Relaxed crystal structures

Ge2NbO6 (R-3m), relaxed in r2SCAN:
{"group": "R-3m", "cell": {"a": 2.93, "c": 43.138}, "sites": [["Ge", "6c", 0, 0, 0.113], ["Nb", "3a", 0, 0, 0], ["O", "6c", 0, 0, 0.1987], ["O", "6c", 0, 0, 0.3068], ["O", "6c", 0, 0, 0.4247]]}

Ge2NbO6 (P21/c), relaxed in r2SCAN:
{"group": "P2_1/c", "cell": {"a": 5.813, "b": 13.704, "c": 5.415, "beta": 122.47}, "sites": [["Nb", "4e", 0.2333, 0.9995, 0.0014], ["Ge", "4e", 0.2559, 0.3263, 0.0153], ["Ge", "4e", 0.2495, 0.6704, 0.0021], ["O", "4e", 0.1185, 0.0759, 0.2366], ["O", "4e", 0.0958, 0.3924, 0.1992], ["O", "4e", 0.0893, 0.7363, 0.1786], ["O", "4e", 0.4127, 0.2365, 0.3255], ["O", "4e", 0.3937, 0.5709, 0.2872], ["O", "4e", 0.3974, 0.8922, 0.3027]]}

Ge2NbO6 (C2/c), relaxed in r2SCAN:
{"group": "C2/c", "cell": {"a": 31.132, "b": 4.665, "c": 5.373, "beta": 92.71}, "sites": [["Ge", "4c", 0.25, 0.25, 0], ["Ge", "8f", 0.3252, 0.2404, 0.3196], ["Ge", "4e", 0.5, 0.7002, 0.75], ["Nb", "8f", 0.4088, 0.2605, 0.6668], ["O", "8f", 0.2718, 0.9332, 0.7948], ["O", "8f", 0.3036, 0.4309, 0.0245], ["O", "8f", 0.348, 0.9325, 0.113], ["O", "8f", 0.3788, 0.4234, 0.326], ["O", "8f", 0.4247, 0.9435, 0.4428], ["O", "8f", 0.4621, 0.4283, 0.5806]]}

Ge2NbO6 (P21/c), relaxed in r2SCAN:
{"group": "P2_1/c", "cell": {"a": 5.416, "b": 4.561, "c": 15.308, "beta": 105.41}, "sites": [["Nb", "4e", 0.0728, -0.0011, 0.922], ["Ge", "4e", 0.2507, 0.0032, 0.7497], ["Ge", "4e", 0.44, -0.0034, 0.5891], ["O", "4e", 0.1975, 0.2217, 0.0388], ["O", "4e", 0.3326, 0.1956, 0.863], ["O", "4e", 0.9929, 0.2025, 0.2024], ["O", "4e", 0.5013, 0.1947, 0.7017], ["O", "4e", 0.8183, 0.1844, 0.3644], ["O", "4e", 0.663, 0.1866, 0.53]]}

Ge2NbO6 (P21/c), relaxed in r2SCAN:
{"group": "P2_1/c", "cell": {"a": 31.294, "b": 4.654, "c": 5.376, "beta": 92.57}, "sites": [["Ge", "4e", 0.0376, -0.0008, 0.1574], ["Ge", "4e", 0.1128, 0.0027, 0.473], ["Ge", "4e", 0.1876, 0.9897, 0.7911], ["Ge", "4e", 0.3612, 0.4515, 0.2375], ["Nb", "4e", 0.2708, 0.0108, 0.1368], ["Nb", "4e", 0.4537, 0.0179, 0.3222], ["O", "4e", 0.0153, 0.1823, 0.8647], ["O", "4e", 0.0599, 0.6814, 0.9506], ["O", "4e", 0.0904, 0.1829, 0.1794], ["O", "4e", 0.1346, 0.6836, 0.2663], ["O", "4e", 0.166, 0.1828, 0.4968], ["O", "4e", 0.2104, 0.6834, 0.5837], ["O", "4e", 0.2408, 0.1739, 0.7968], ["O", "4e", 0.2867, 0.6949, 0.9116], ["O", "4e", 0.3238, 0.1804, 0.047], ["O", "4e", 0.3989, 0.1729, 0.3769], ["O", "4e", 0.4406, 0.6905, 0.5375], ["O", "4e", 0.4828, 0.1745, 0.6537]]}

Ge2NbO6 (P21/c), relaxed in r2SCAN:
{"group": "P2_1/c", "cell": {"a": 4.893, "b": 13.573, "c": 5.423, "beta": 90.91}, "sites": [["Nb", "4e", 0.2249, 0.0022, 0.1461], ["Ge", "4e", 0.7414, 0.1734, 0.3642], ["Ge", "4e", 0.75, 0.8277, 0.3433], ["O", "4e", 0.4213, 0.0985, 0.4015], ["O", "4e", 0.0733, 0.9023, 0.3786], ["O", "4e", 0.8922, 0.0877, 0.1427], ["O", "4e", 0.6019, 0.9186, 0.1147], ["O", "4e", 0.5769, 0.2555, 0.1307], ["O", "4e", 0.9232, 0.7471, 0.105]]}

Ge2NbO6 (Pc), relaxed in r2SCAN:
{"group": "Pc", "cell": {"a": 5.797, "b": 13.746, "c": 5.404, "beta": 122.49}, "sites": [["Nb", "2a", 0.232, 0.0897, 0.008], ["Nb", "2a", 0.7622, 0.0954, 0.9956], ["Ge", "2a", 0.2501, 0.2671, 0.5138], ["Ge", "2a", 0.7444, 0.2635, 0.4965], ["Ge", "2a", 0.2471, 0.4212, 0.0075], ["Ge", "2a", 0.7487, 0.4221, 0.0048], ["O", "2a", 0.1142, 0.1683, 0.2358], ["O", "2a", 0.8599, 0.022, 0.7364], ["O", "2a", 0.3742, 0.0235, 0.7589], ["O", "2a", 0.6007, 0.1631, 0.2112], ["O", "2a", 0.0901, 0.2008, 0.6968], ["O", "2a", 0.9039, 0.3287, 0.3182], ["O", "2a", 0.4049, 0.3286, 0.3198], ["O", "2a", 0.5946, 0.202, 0.6949], ["O", "2a", 0.0899, 0.4858, 0.1901], ["O", "2a", 0.905, 0.3576, 0.8204], ["O", "2a", 0.4067, 0.3575, 0.8239], ["O", "2a", 0.5887, 0.4857, 0.1877]]}

Ge2NbO6 (C2/m), relaxed in r2SCAN:
{"group": "C2/m", "cell": {"a": 9.135, "b": 5.812, "c": 13.708, "beta": 90.53}, "sites": [["Ge", "4g", 0, 0.2471, 0], ["Ge", "4i", 0.2534, 0, 0.8416], ["Ge", "4i", 0.2563, 0, 0.1543], ["Ge", "4i", 0.2582, 0, 0.4977], ["Nb", "8j", 0.0009, 0.2315, 0.3284], ["O", "4i", 0.0917, 0, 0.9354], ["O", "4i", 0.1185, 0, 0.2526], ["O", "4i", 0.1184, 0, 0.5962], ["O", "4i", 0.3939, 0, 0.7421], ["O", "4i", 0.3962, 0, 0.3994], ["O", "4i", 0.4112, 0, 0.0647], ["O", "8j", 0.1514, 0.2464, 0.7796], ["O", "8j", 0.1518, 0.2457, 0.4364], ["O", "8j", 0.1588, 0.2501, 0.0924]]}

Ge2NbO6 (P-1), relaxed in r2SCAN:
{"group": "P-1", "cell": {"a": 5.413, "b": 4.559, "c": 7.417, "alpha": 89.96, "beta": 95.21, "gamma": 89.81}, "sites": [["Ge", "1a", 0, 0, 0], ["Ge", "1e", 0.5, 0.5, 0], ["Ge", "2i", 0.8507, 0.5035, 0.3211], ["Nb", "2i", 0.349, 0.0015, 0.3447], ["O", "2i", 0.2927, 0.2002, 0.0955], ["O", "2i", 0.9682, 0.1965, 0.7736], ["O", "2i", 0.6585, 0.2224, 0.4222], ["O", "2i", 0.2026, 0.6978, 0.9034], ["O", "2i", 0.5452, 0.6845, 0.2281], ["O", "2i", 0.8671, 0.6867, 0.5598]]}

Ge2NbO6 (P21/c), relaxed in r2SCAN:
{"group": "P2_1/n", "cell": {"a": 9.028, "b": 9.28, "c": 12.599, "beta": 91.53}, "sites": [["Nb", "4e", 0.2462, 0.473, 0.4031], ["Nb", "4e", 0.2493, 0.0313, 0.622], ["Ge", "4e", 0.4903, 0.2575, -0.0019], ["Ge", "4e", 0.3989, 0.1256, 0.3593], ["Ge", "4e", 0.4087, 0.3677, 0.6549], ["Ge", "4e", 0.2544, 0.3368, 0.1714], ["O", "4e", 0.102, 0.1049, 0.1571], ["O", "4e", 0.0877, 0.3904, 0.8718], ["O", "4e", 0.3695, 0.1203, 0.0457], ["O", "4e", 0.3845, 0.3877, 0.9364], ["O", "4e", 0.3329, -0.0033, 0.2621], ["O", "4e", 0.3147, 0.4838, 0.736], ["O", "4e", 0.0939, 0.3308, 0.4046], ["O", "4e", 0.0906, 0.182, 0.6072], ["O", "4e", 0.3025, 0.0815, 0.4704], ["O", "4e", 0.3525, 0.4154, 0.5226], ["O", "4e", 0.3464, 0.298, 0.3066], ["O", "4e", 0.3837, 0.1855, 0.6736]]}

Ge2NbO6 (Cmcm), relaxed in r2SCAN:
{"group": "Cmcm", "cell": {"a": 6.445, "b": 19.472, "c": 5.815}, "sites": [["Ge", "4a", 0, 0, 0], ["Ge", "4c", 0, 0.1591, 0.25], ["Ge", "4c", 0, 0.5038, 0.25], ["Ge", "4c", 0, 0.8366, 0.25], ["Nb", "8f", 0, 0.3319, 0.0183], ["O", "4c", 0, 0.063, 0.25], ["O", "4c", 0, 0.2545, 0.25], ["O", "4c", 0, 0.408, 0.25], ["O", "4c", 0, 0.5994, 0.25], ["O", "4c", 0, 0.7391, 0.25], ["O", "4c", 0, 0.937, 0.25], ["O", "8e", 0.3034, 0, 0], ["O", "16h", 0.1887, 0.1619, 0.5024]]}

Ge2NbO6 (C2/m), relaxed in r2SCAN:
{"group": "C2/m", "cell": {"a": 9.137, "b": 5.811, "c": 14.411, "beta": 107.95}, "sites": [["Ge", "4e", 0.25, 0.25, 0], ["Ge", "4i", 0.0716, 0, 0.1547], ["Ge", "4i", 0.2407, 0, 0.4977], ["Ge", "4i", 0.4182, 0, 0.842], ["Nb", "8j", 0.0866, 0.2683, 0.6716], ["O", "4i", 0.0536, 0, 0.3994], ["O", "4i", 0.1278, 0, 0.9351], ["O", "4i", 0.2274, 0, 0.7423], ["O", "4i", 0.258, 0, 0.2529], ["O", "4i", 0.3728, 0, 0.0644], ["O", "4i", 0.4298, 0, 0.5962], ["O", "8j", 0.0115, 0.2537, 0.2204], ["O", "8j", 0.1373, 0.2498, 0.0924], ["O", "8j", 0.1836, 0.2542, 0.5636]]}
